Orthorhombic Ir2PtZn4 from first principles

This crystal was derived from Ir2AuZn4 (Cmmm; itself a constructed crystal) by replacing Au by Pt.

r2SCAN: meta-GGA DFT (our DFT code), gave the structure
PBEsol: plane-wave DFT (our DFT code), relaxed for itself

Computing times, on virtual CPUs of a shared AMD EPYC server
Method | k-points | One run
r2SCAN (our DFT code) | 7×7×8 | 66 s on 1 CPU
PBEsol (our DFT code) | 7×7×8 | 32 s on 1 CPU
r2SCAN-L (VASP) | 7×7×8 | not given
r2SCAN+SOC (our DFT code) | 7×7×8 | 84 s on 2 CPUs
HSE06 (our DFT code) | 6×6×7 | 55 s on 4 CPUs
One run is the wall time to compute the 7-atom cell from scratch, at fixed geometry with those k-points, plus any analysis of its bands, orbitals and charges, which differs between methods.

The resistivity is only the part that phonons cause in a perfect, ordered crystal, by the Boltzmann equation with harmonic phonons and no thermal expansion. In tests, half of 74 compounds measured 1.1 to 2 times r2SCAN's value, or 1.2 to 2.1 times PBEsol's, in part from their defects. A quarter measured more, carbides often several times as much, and a few about a third less than was computed. Spin-orbit coupling is left out, and can matter with Ir or Pt: in tests with Ta, W, Re, Ir and Pt, leaving it out put the resistivity 4 to 36% low. The mean over directions is the inverse of the mean conductivity, and is near a polycrystal's value.

The crystal is orthorhombic (Cmmm). Its primitive cell in POSCAR format:
Ir2PtZn4
1.0
2.9377 -4.2289 0
2.9377 4.2289 0
0 0 4.2249
Zn Ir Pt
4 2 1
Direct
0 0.5 0.5
0.5 0 0.5
0.2169 0.2169 0
0.7831 0.7831 0
0.7343 0.2657 0
0.2657 0.7343 0
0.5 0.5 0.5

Formation energy (eV/atom): r2SCAN gives −0.327, PBEsol gives −0.245
Volume per atom (Å³): r2SCAN gives 15.00, PBEsol gives 14.82
Resistivity from phonons at 300 K (mean over directions), in μΩ cm: r2SCAN gives 12.66, PBEsol gives 13.18
Bulk modulus (GPa): PBEsol gives 183

It has no band gap in r2SCAN. It has none in HSE06 either.

At 0 K, r2SCAN finds no imaginary vibration in a supercell of 84 atoms.